Relaxed surfaces of BaGa3K3Mg8F24 (Pm-3m)

Miller indices refer to the conventional cell with roughly a = 8.0 Å. A slab's termination, or an adsorbate's site, needn't be the most stable one. Unless it was free, the lattice is the bulk crystal's, which may come from another functional.

A (100) slab (2 Ba, 48 F, 6 Ga, 6 K and 16 Mg atoms), relaxed in r2SCAN with the first 39 atoms held:
78
Lattice="7.981 0 0 0 7.981 0 0 0 29.8071" pbc="T T F"
Ba 0 0 11.891
Ga 3.991 0 11.891
F 1.958 1.958 11.891
F 6.023 1.958 11.891
Ga 0 3.991 11.891
K 3.991 3.991 11.891
F 1.958 6.023 11.891
F 6.023 6.023 11.891
F 1.958 0 13.848
F 6.023 0 13.848
F 3.991 1.94 13.831
F 0 1.958 13.848
F 1.94 3.991 13.831
F 6.041 3.991 13.831
F 0 6.023 13.848
F 3.991 6.041 13.831
Mg 2.036 2.036 13.926
Mg 5.945 2.036 13.926
Mg 2.036 5.945 13.926
Mg 5.945 5.945 13.926
Ga 0 0 15.881
K 3.991 0 15.881
F 1.94 1.94 15.881
F 6.041 1.94 15.881
K 0 3.991 15.881
F 1.94 6.041 15.881
F 6.041 6.041 15.881
Mg 2.036 2.036 17.836
Mg 5.945 2.036 17.836
Mg 2.036 5.945 17.836
Mg 5.945 5.945 17.836
F 1.958 0 17.914
F 6.023 0 17.914
F 3.991 1.94 17.931
F 0 1.958 17.914
F 1.94 3.991 17.931
F 6.041 3.991 17.931
F 0 6.023 17.914
F 3.991 6.041 17.931
Ga 0 0 7.416
K 3.991 0 7.852
F 1.723 1.723 7.944
F 6.258 1.723 7.944
K 0 3.991 7.852
F 1.723 6.258 7.944
F 6.258 6.258 7.944
Mg 2.006 2.006 9.818
Mg 5.975 2.006 9.818
Mg 2.006 5.975 9.818
Mg 5.975 5.975 9.818
F 3.991 1.936 9.929
F 1.936 3.991 9.929
F 6.045 3.991 9.929
F 3.991 6.045 9.929
F 2.006 0 10.101
F 5.975 0 10.101
F 0 2.006 10.101
F 0 5.975 10.101
Ga 3.991 0 19.59
Ga 0 3.991 19.59
Ba 0 0 19.887
F 1.972 1.972 19.86
F 6.009 1.972 19.86
K 3.991 3.991 19.879
F 1.972 6.009 19.86
F 6.009 6.009 19.86
Mg 2.024 2.024 21.812
Mg 5.957 2.024 21.812
Mg 2.024 5.957 21.812
Mg 5.957 5.957 21.812
F 1.936 0 21.894
F 6.045 0 21.894
F 0 1.936 21.894
F 0 6.045 21.894
F 3.991 2.018 21.962
F 2.018 3.991 21.962
F 5.963 3.991 21.962
F 3.991 5.963 21.962

A (211) slab (4 Ba, 96 F, 12 Ga, 12 K and 32 Mg atoms), relaxed in r2SCAN with the first 50 atoms held:
156
Lattice="11.2869 0 0 0 13.8235 0 0 0 28.8329" pbc="T T F"
Mg 5.643 1.175 12.722
Mg 0 1.082 12.787
Ba 0 4.608 12.787
F 2.769 4.608 12.787
K 5.643 4.608 12.787
F 8.518 4.608 12.787
Mg 0 8.134 12.787
F 2.899 11.52 12.787
Ga 5.643 11.52 12.787
F 8.388 11.52 12.787
Mg 5.643 8.04 12.853
F 4.194 6.912 13.535
F 7.093 6.912 13.535
F 4.259 0 13.648
F 7.028 0 13.648
F 1.45 0.063 13.624
F 9.837 0.063 13.624
F 1.384 6.869 13.587
F 9.902 6.869 13.587
F 0 2.347 14.386
Ga 2.822 2.304 14.416
F 5.643 2.261 14.447
Ga 8.465 2.304 14.416
Mg 2.879 5.783 14.449
Mg 8.408 5.783 14.449
K 2.822 9.216 14.416
K 8.465 9.216 14.416
F 5.643 9.279 14.372
Mg 2.765 12.648 14.384
Mg 8.522 12.648 14.384
F 0 9.152 14.461
F 4.194 4.544 15.209
F 7.093 4.544 15.209
F 1.384 4.608 15.185
F 9.902 4.608 15.185
F 4.259 11.563 15.246
F 7.028 11.563 15.246
F 1.45 11.52 15.298
F 9.837 11.52 15.298
K 0 0 16.046
F 2.875 0 16.046
Ba 5.643 0 16.046
F 8.412 0 16.046
Mg 5.643 3.526 16.046
Ga 0 6.912 16.046
F 2.744 6.912 16.046
F 8.543 6.912 16.046
Mg 5.643 10.298 16.046
Mg 0 10.391 15.98
Mg 0 3.433 16.111
K 2.735 5.009 7.938
F 0.11 4.555 7.975
F 6.02 11.198 8.106
Ga 8.102 11.156 8.063
F 6.752 0.056 8.32
F 1.073 13.476 8.3
Mg 8.365 0.864 8.44
Mg 2.55 0.691 8.453
F 4.476 6.671 8.529
F 4.076 13.568 8.641
F 9.859 7.033 8.845
F 9.763 13.599 8.814
F 7.023 6.834 8.887
F 1.399 6.931 8.868
Ga 11.162 2.941 9.114
F 2.727 2.27 9.364
Ba 5.445 9.01 9.438
F 8.145 9.547 9.357
Mg 11.22 5.86 9.458
K 0.053 9.177 9.485
Mg 5.625 12.679 9.463
F 8.384 2.29 9.554
Mg 5.646 5.703 9.71
F 2.834 9.17 9.651
Mg 11.259 12.672 9.716
F 4.197 4.474 10.145
F 9.992 4.396 10.235
F 9.982 11.35 10.211
F 1.495 11.604 10.24
F 7.333 11.842 10.184
F 1.285 4.398 10.267
F 6.965 4.513 10.387
Ga 8.459 7.023 10.362
F 4.371 11.437 10.362
Ga 2.627 7.216 10.712
F 5.644 0.02 11.092
Mg 2.865 3.434 11.124
F 0.06 0.059 11.15
Mg 8.382 3.463 11.157
F 0.059 6.803 11.202
F 5.563 6.946 11.176
Mg 2.78 10.422 11.175
Mg 8.519 10.396 11.183
K 8.499 0.006 11.406
K 2.879 13.744 11.397
F 6.914 9.371 11.818
F 1.423 9.168 11.902
F 9.868 9.189 11.896
F 4.259 9.263 11.948
F 1.423 2.316 11.983
F 4.192 2.276 11.983
F 9.888 2.337 11.987
F 7.12 2.276 12.086
F 1.476 2.332 16.747
F 4.245 2.271 16.846
F 7.067 2.292 16.85
F 9.835 2.332 16.85
F 4.224 9.243 16.937
F 9.903 9.168 16.885
F 7.066 9.263 16.931
F 1.27 9.06 17.014
K 2.856 4.601 17.427
K 8.522 4.688 17.436
Mg 2.875 8.035 17.65
F 5.702 11.628 17.631
Mg 2.738 1.145 17.676
Mg 8.508 1.174 17.709
F 5.703 4.549 17.683
F 0.001 4.588 17.741
Mg 8.424 8.009 17.658
F 11.207 11.485 17.657
Ga 8.27 11.215 18.121
F 1.322 0.095 18.446
F 10.014 6.995 18.471
Ga 2.815 11.409 18.471
F 4.348 0.212 18.597
F 6.929 0.21 18.566
F 1.69 6.589 18.649
F 7.139 6.827 18.593
F 4.338 7.081 18.622
F 9.84 0.134 18.688
Mg 5.615 5.76 19.117
Mg 0.002 12.729 19.123
F 8.478 9.261 19.182
F 2.74 2.318 19.279
K 5.696 9.255 19.347
Mg 11.268 5.752 19.37
Ba 11.088 9.421 19.395
Mg 5.576 12.571 19.375
F 8.37 2.338 19.469
F 2.501 8.884 19.476
Ga 5.519 1.667 19.719
F 1.38 11.598 19.946
F 4.119 4.832 20.019
F 4.216 11.398 19.988
F 7.043 11.501 19.965
F 9.719 4.863 20.192
F 10.12 11.76 20.304
Mg 2.721 3.744 20.393
Mg 8.194 3.917 20.38
F 1.108 4.552 20.513
F 6.717 4.955 20.533
F 0.376 7.233 20.727
Ga 2.459 7.275 20.77
F 5.753 0.053 20.858
K 8.379 13.422 20.895

A (100) slab (2 Ba, 48 F, 6 Ga, 6 K and 16 Mg atoms), relaxed in r2SCAN with the first 39 atoms held:
78
Lattice="7.981 0 0 0 7.981 0 0 0 29.8217" pbc="T T F"
Ga 0 0 11.891
K 3.991 0 11.891
F 1.94 1.94 11.891
F 6.041 1.94 11.891
K 0 3.991 11.891
F 1.94 6.041 11.891
F 6.041 6.041 11.891
Mg 2.036 2.036 13.845
Mg 5.945 2.036 13.845
Mg 2.036 5.945 13.845
Mg 5.945 5.945 13.845
F 1.958 0 13.923
F 6.023 0 13.923
F 3.991 1.94 13.941
F 0 1.958 13.923
F 1.94 3.991 13.941
F 6.041 3.991 13.941
F 0 6.023 13.923
F 3.991 6.041 13.941
Ba 0 0 15.881
Ga 3.991 0 15.881
F 1.958 1.958 15.881
F 6.023 1.958 15.881
Ga 0 3.991 15.881
K 3.991 3.991 15.881
F 1.958 6.023 15.881
F 6.023 6.023 15.881
F 1.958 0 17.839
F 6.023 0 17.839
F 3.991 1.94 17.821
F 0 1.958 17.839
F 1.94 3.991 17.821
F 6.041 3.991 17.821
F 0 6.023 17.839
F 3.991 6.041 17.821
Mg 2.036 2.036 17.917
Mg 5.945 2.036 17.917
Mg 2.036 5.945 17.917
Mg 5.945 5.945 17.917
Ba 0 0 7.936
F 1.896 1.896 7.946
F 6.085 1.896 7.946
K 3.991 3.991 7.905
F 1.896 6.085 7.946
F 6.085 6.085 7.946
Ga 3.991 0 8.135
Ga 0 3.991 8.135
F 2.015 0 9.827
F 5.966 0 9.827
F 3.991 1.902 9.76
F 0 2.015 9.827
F 1.902 3.991 9.76
F 6.079 3.991 9.76
F 0 5.966 9.827
F 3.991 6.079 9.76
Mg 2.026 2.026 9.952
Mg 5.955 2.026 9.952
Mg 2.026 5.955 9.952
Mg 5.955 5.955 9.952
F 2.033 2.033 19.857
F 5.948 2.033 19.857
F 2.033 5.948 19.857
F 5.948 5.948 19.857
K 3.991 0 19.972
K 0 3.991 19.972
Ga 0 0 20.521
Mg 2.068 2.068 21.779
Mg 5.913 2.068 21.779
Mg 2.068 5.913 21.779
Mg 5.913 5.913 21.779
F 1.924 0 21.863
F 6.057 0 21.863
F 0 1.924 21.863
F 0 6.057 21.863
F 3.991 1.91 22.043
F 1.91 3.991 22.043
F 6.071 3.991 22.043
F 3.991 6.071 22.043

A (110) slab (2 Ba, 48 F, 6 Ga, 6 K and 16 Mg atoms), relaxed in r2SCAN with the first 31 atoms held:
78
Lattice="7.981 0 0 0 11.2869 0 0 0 27.0216" pbc="T T F"
Ba 0 0 12.094
Ga 3.991 0 12.094
F 3.991 2.744 12.094
F 0 2.769 12.094
Mg 2.036 2.879 12.094
Mg 5.945 2.879 12.094
K 0 5.643 12.094
Mg 2.036 8.408 12.094
Mg 5.945 8.408 12.094
F 0 8.518 12.094
F 3.991 8.543 12.094
F 1.958 1.384 13.478
F 6.023 1.384 13.478
F 1.94 4.194 13.543
F 6.041 4.194 13.543
F 1.94 7.093 13.543
F 6.041 7.093 13.543
F 1.958 9.902 13.478
F 6.023 9.902 13.478
F 3.991 0 14.838
F 0 0 14.863
Ga 0 2.822 14.915
K 3.991 2.822 14.915
Mg 2.036 5.643 14.858
Mg 5.945 5.643 14.858
Ga 0 8.465 14.915
K 3.991 8.465 14.915
Mg 2.036 0 14.972
Mg 5.945 0 14.972
F 0 5.643 14.968
F 3.991 5.643 14.993
Ga 0 2.649 7.822
Ga 0 8.638 7.822
F 1.621 1.508 8.007
F 6.36 1.508 8.007
F 1.621 9.779 8.007
F 6.36 9.779 8.007
F 3.991 5.643 8.923
F 3.991 0 9.087
Mg 1.938 0 9.25
Mg 6.043 0 9.25
K 3.991 2.624 9.277
F 0 5.643 9.264
K 3.991 8.663 9.277
F 0 0 9.539
Mg 1.987 5.643 9.508
Mg 5.994 5.643 9.508
F 2.057 4.141 10.579
F 5.924 4.141 10.579
F 2.057 7.146 10.579
F 5.924 7.146 10.579
F 2.062 1.362 10.744
F 5.919 1.362 10.744
F 2.062 9.925 10.744
F 5.919 9.925 10.744
F 1.866 4.231 16.261
F 6.115 4.231 16.261
F 1.866 7.056 16.261
F 6.115 7.056 16.261
F 1.939 1.386 16.397
F 6.042 1.386 16.397
F 1.939 9.901 16.397
F 6.042 9.901 16.397
K 0 0 17.591
Mg 2.069 2.917 17.623
Mg 5.912 2.917 17.623
Mg 2.069 8.37 17.623
Mg 5.912 8.37 17.623
F 3.991 2.678 17.681
F 3.991 8.608 17.681
F 0 2.682 17.857
F 0 8.605 17.857
Ba 0 5.643 18.105
F 2.012 4.176 19.038
F 5.969 4.176 19.038
F 2.012 7.111 19.038
F 5.969 7.111 19.038
Ga 3.991 5.643 19.567

A (310) slab (5 Ba, 120 F, 15 Ga, 15 K and 40 Mg atoms), relaxed in r2SCAN with the first 86 atoms held:
195
Lattice="7.981 0 0 0 25.2382 0 0 0 29.7504" pbc="T T F"
F 1.958 8.238 12.305
F 6.023 8.238 12.305
F 1.94 14.495 12.265
F 6.041 14.495 12.265
F 1.94 20.769 12.334
F 6.041 20.769 12.334
F 1.958 1.905 12.352
F 6.023 1.905 12.352
Ga 0 6.31 12.948
K 3.991 6.31 12.948
F 3.991 12.55 12.913
F 0 12.572 12.924
Ga 0 18.929 12.948
K 3.991 18.929 12.948
Mg 2.036 25.187 12.922
Mg 5.945 25.187 12.922
F 0 0.047 12.971
F 3.991 0.069 12.982
Mg 2.036 12.67 12.973
Mg 5.945 12.67 12.973
F 1.958 10.714 13.543
F 6.023 10.714 13.543
F 1.958 4.381 13.59
F 6.023 4.381 13.59
F 1.94 17.088 13.561
F 6.041 17.088 13.561
F 1.94 23.363 13.631
F 6.041 23.363 13.631
F 3.991 8.868 14.14
Ba 0 2.524 14.21
Ga 3.991 2.524 14.21
F 0 8.857 14.162
K 0 15.143 14.21
Mg 2.036 21.478 14.159
Mg 5.945 21.478 14.159
Mg 2.036 8.808 14.261
Mg 5.945 8.808 14.261
F 0 21.429 14.257
F 3.991 21.418 14.279
F 1.958 0.666 14.829
F 6.023 0.666 14.829
F 1.94 6.923 14.788
F 6.041 6.923 14.788
F 1.94 13.198 14.858
F 6.041 13.198 14.858
F 1.958 19.571 14.876
F 6.023 19.571 14.876
F 0 5 15.448
F 3.991 4.978 15.437
Mg 2.036 17.616 15.446
Mg 5.945 17.616 15.446
Mg 2.036 5.099 15.497
Mg 5.945 5.099 15.497
Ga 0 11.357 15.471
K 3.991 11.357 15.471
F 0 17.714 15.495
F 3.991 17.736 15.506
Ga 0 23.976 15.471
K 3.991 23.976 15.471
F 1.958 3.143 16.067
F 6.023 3.143 16.067
F 1.94 9.516 16.085
F 6.041 9.516 16.085
F 1.958 22.048 16.114
F 6.023 22.048 16.114
F 1.94 15.791 16.154
F 6.041 15.791 16.154
F 0 1.286 16.686
F 3.991 1.297 16.664
K 0 7.571 16.733
Mg 2.036 13.906 16.682
Mg 5.945 13.906 16.682
Ba 0 20.191 16.733
Ga 3.991 20.191 16.733
Mg 2.036 1.236 16.784
Mg 5.945 1.236 16.784
F 3.991 13.846 16.803
F 0 13.857 16.781
F 1.94 24.59 17.312
F 6.041 24.59 17.312
F 1.94 5.627 17.382
F 6.041 5.627 17.382
F 1.958 12 17.4
F 6.023 12 17.4
F 1.958 18.333 17.352
F 6.023 18.333 17.352
K 3.991 20.425 7.923
F 1.836 19.322 8.611
F 6.145 19.322 8.611
F 3.991 24.144 8.892
F 0 23.821 9.07
K 0 4.982 9.235
Ba 0 17.648 9.217
Ga 3.991 10.384 9.336
Ga 3.991 17.067 9.326
Mg 2.024 23.713 9.425
Mg 5.957 23.713 9.425
F 2.183 21.895 9.549
F 5.798 21.895 9.549
F 2.406 9.133 9.561
F 5.575 9.133 9.561
F 1.671 3.019 9.841
F 6.31 3.019 9.841
F 2.21 15.894 9.786
F 5.771 15.894 9.786
Ga 0 1.702 10.198
F 0 7.606 10.21
F 3.991 7.157 10.428
F 3.991 19.97 10.437
Mg 2.011 20.124 10.443
Mg 5.97 20.124 10.443
K 3.991 1.337 10.519
F 0 20.191 10.466
Mg 2.096 7.525 10.558
Mg 5.885 7.525 10.558
Ga 0 13.52 10.563
K 3.991 13.776 10.566
F 1.844 5.632 10.918
F 6.137 5.632 10.918
F 1.659 12.109 11.019
F 6.322 12.109 11.019
F 2.059 24.669 11.007
F 5.922 24.669 11.007
F 1.869 18.243 11.075
F 6.112 18.243 11.075
F 3.991 16.545 11.527
F 3.991 3.793 11.552
F 0 16.356 11.551
F 0 3.685 11.715
Mg 2.032 3.796 11.666
Mg 5.949 3.796 11.666
Ba 0 10.147 11.796
Mg 2.002 16.364 11.773
Mg 5.979 16.364 11.773
K 0 22.601 11.871
F 0 10.161 17.748
F 0 22.723 17.926
Mg 2.053 10.045 18.011
Mg 5.928 10.045 18.011
F 3.991 10.131 18.045
K 3.991 16.396 17.975
F 3.991 22.696 17.952
Mg 2.019 22.754 18.047
Mg 5.962 22.754 18.047
K 3.991 3.827 18.068
Ga 0 16.443 18.122
Ga 0 4.079 18.457
F 2.028 20.822 18.527
F 5.953 20.822 18.527
F 2.036 1.874 18.623
F 5.945 1.874 18.623
F 1.905 14.575 18.58
F 6.076 14.575 18.58
F 1.799 8.183 18.683
F 6.182 8.183 18.683
F 0 18.98 19.046
K 0 0.142 19.204
Mg 2.064 6.349 19.16
Mg 5.917 6.349 19.16
F 0 6.182 19.265
Ba 0 12.657 19.301
Mg 1.971 18.938 19.329
Mg 6.01 18.938 19.329
F 3.991 19.014 19.327
F 3.991 6.335 19.381
F 1.966 4.496 19.912
F 6.015 4.496 19.912
F 1.439 10.556 19.89
F 6.542 10.556 19.89
F 1.909 17.078 19.877
F 6.072 17.078 19.877
F 2.014 23.334 19.936
F 5.967 23.334 19.936
Mg 2.05 2.597 20.415
Mg 5.931 2.597 20.415
Mg 2.059 15.23 20.392
Mg 5.922 15.23 20.392
F 0 2.636 20.507
Ga 0 9.189 20.527
K 3.991 21.383 20.492
F 3.991 2.755 20.599
F 0 15.094 20.577
F 3.991 15.446 20.557
F 2.237 13.436 21.08
F 5.744 13.436 21.08
F 1.616 19.835 21.058
F 6.365 19.835 21.058
Ga 3.991 12.229 21.228
F 1.99 0.899 21.333
F 5.991 0.899 21.333
Mg 2.025 24.304 21.538
Mg 5.956 24.304 21.538
F 0 24.151 21.835
Ga 0 20.7 21.855
F 3.991 23.895 21.966

A (210) slab (3 Ba, 72 F, 9 Ga, 9 K and 24 Mg atoms), relaxed in r2SCAN with the first 51 atoms held:
117
Lattice="7.981 0 0 0 17.8461 0 0 0 28.2432" pbc="T T F"
F 0 2.694 12.311
F 3.991 2.701 12.288
Mg 2.036 11.546 12.344
Mg 5.945 11.546 12.344
Mg 2.036 2.659 12.416
Mg 5.945 2.659 12.416
F 1.94 7.089 12.386
F 6.041 7.089 12.386
F 0 11.65 12.378
F 3.991 11.674 12.386
F 1.958 16.028 12.378
F 6.023 16.028 12.378
F 1.94 0.868 13.205
F 6.041 0.868 13.205
Ga 0 5.354 13.254
K 3.991 5.354 13.254
F 1.94 9.84 13.303
F 6.041 9.84 13.303
Ba 0 14.277 13.254
Ga 3.991 14.277 13.254
F 1.94 3.618 14.122
F 6.041 3.618 14.122
Mg 2.036 8.049 14.092
Mg 5.945 8.049 14.092
F 1.958 12.526 14.129
F 6.023 12.526 14.129
F 0 16.904 14.129
F 3.991 16.88 14.122
F 0 8.014 14.196
F 3.991 8.006 14.22
Mg 2.036 17.008 14.164
Mg 5.945 17.008 14.164
K 0 1.785 15.038
Ga 0 10.708 15.038
K 3.991 10.708 15.038
F 1.958 15.152 15.005
F 6.023 15.152 15.005
F 1.958 6.263 15.072
F 6.023 6.263 15.072
Mg 2.036 4.407 15.913
Mg 5.945 4.407 15.913
F 0 4.512 15.947
F 1.958 8.89 15.947
F 6.023 8.89 15.947
F 0 13.401 15.881
F 3.991 13.409 15.857
F 3.991 4.535 15.955
Mg 2.036 13.367 15.985
Mg 5.945 13.367 15.985
F 1.94 17.797 15.955
F 6.041 17.797 15.955
Ga 3.991 3.828 7.736
F 2.164 2.518 7.962
F 5.817 2.518 7.962
K 0 15.463 8.043
F 0 0.896 8.643
F 3.991 0.647 8.852
Mg 2.056 0.871 8.943
Mg 5.925 0.871 8.943
F 1.889 5.361 8.941
F 6.092 5.361 8.941
F 1.999 14.143 8.891
F 5.982 14.143 8.891
Ba 0 3.656 9.324
Ga 0 11.916 9.637
K 3.991 12.603 9.557
F 1.861 16.906 9.604
F 6.12 16.906 9.604
F 1.669 10.819 10.549
F 6.312 10.819 10.549
Mg 2.029 15.133 10.522
Mg 5.952 15.133 10.522
F 1.88 1.764 10.631
F 6.101 1.764 10.631
F 0 6.412 10.631
Mg 2.063 6.105 10.657
Mg 5.919 6.105 10.657
F 3.991 6.348 10.71
F 0 15.117 10.685
F 3.991 15.184 10.728
Ga 0 0.03 11.469
K 0 8.936 11.486
K 3.991 17.827 11.489
F 1.859 4.442 11.571
F 6.122 4.442 11.571
F 2.003 13.401 11.589
F 5.978 13.401 11.589
Ga 3.991 7.1 16.579
K 3.991 15.889 16.733
Ba 0 7.162 16.786
F 2.026 11.568 16.797
F 5.955 11.568 16.797
F 2.093 2.788 17.037
F 5.888 2.788 17.037
Mg 1.969 0.988 17.477
Mg 6.012 0.988 17.477
Mg 2.029 9.862 17.647
Mg 5.952 9.862 17.647
F 1.782 14.402 17.631
F 6.199 14.402 17.631
Ga 0 15.434 17.563
F 2.043 5.49 17.673
F 5.938 5.49 17.673
F 0 9.805 17.731
F 0 0.986 17.841
F 3.991 9.868 17.784
F 3.991 0.784 18.012
K 3.991 3.796 18.738
F 1.931 8.181 18.673
F 6.05 8.181 18.673
F 0 6.371 19.352
Mg 2.048 6.408 19.398
Mg 5.933 6.408 19.398
F 3.991 6.354 19.612
Ga 0 3.904 19.93
F 1.76 4.851 20.485
F 6.221 4.851 20.485
